Relaxed crystal structures

Co2S3 (R-3c), relaxed in r2SCAN+rVV10:
{"group": "R-3c", "cell": {"a": 5.649, "c": 14.998}, "sites": [["Co", "12c", 0, 0, 0.1507], ["S", "18e", 0.3033, 0, 0.25]]}

CoS3 (Pnnm), relaxed in r2SCAN+rVV10:
{"group": "Pnnm", "cell": {"a": 4.464, "b": 5.422, "c": 10.13}, "sites": [["Co", "4e", 0, 0, 0.3313], ["S", "4g", 0.1889, 0.3851, 0], ["S", "8h", 0.185, 0.386, 0.3315]]}

Co2S7 (P21/m), relaxed in r2SCAN+rVV10:
{"group": "P2_1/m", "cell": {"a": 6.638, "b": 7.491, "c": 6.706, "beta": 104.76}, "sites": [["Co", "2a", 0, 0, 0], ["Co", "2b", 0.5, 0, 0], ["S", "2e", 0.0478, 0.25, 0.1965], ["S", "2e", 0.5535, 0.25, 0.1964], ["S", "2e", 0.3479, 0.25, 0.3797], ["S", "4f", 0.1968, 0.109, 0.797], ["S", "4f", 0.7016, 0.111, 0.8086]]}

Co4S15 (Pm), relaxed in r2SCAN+rVV10:
{"group": "Pm", "cell": {"a": 7.477, "b": 6.648, "c": 7.36, "beta": 100.2}, "sites": [["Co", "2c", 0, 0.2496, 0], ["Co", "2c", 0.5051, 0.25, 0.001], ["S", "2c", 0.2816, 0.2606, 0.169], ["S", "2c", 0.3263, 0.1686, 0.4282], ["S", "1a", 0.923, 0, 0.1735], ["S", "1a", 0.644, 0, 0.175], ["S", "1b", 0.9248, 0.5, 0.1815], ["S", "1b", 0.6438, 0.5, 0.1796], ["S", "1a", 0.0788, 0, 0.8177], ["S", "1a", 0.3617, 0, 0.8248], ["S", "1b", 0.0834, 0.5, 0.8254], ["S", "1b", 0.3612, 0.5, 0.8273], ["S", "2c", 0.7215, 0.2484, 0.8221], ["S", "1b", 0.6912, 0.5, 0.6558]]}
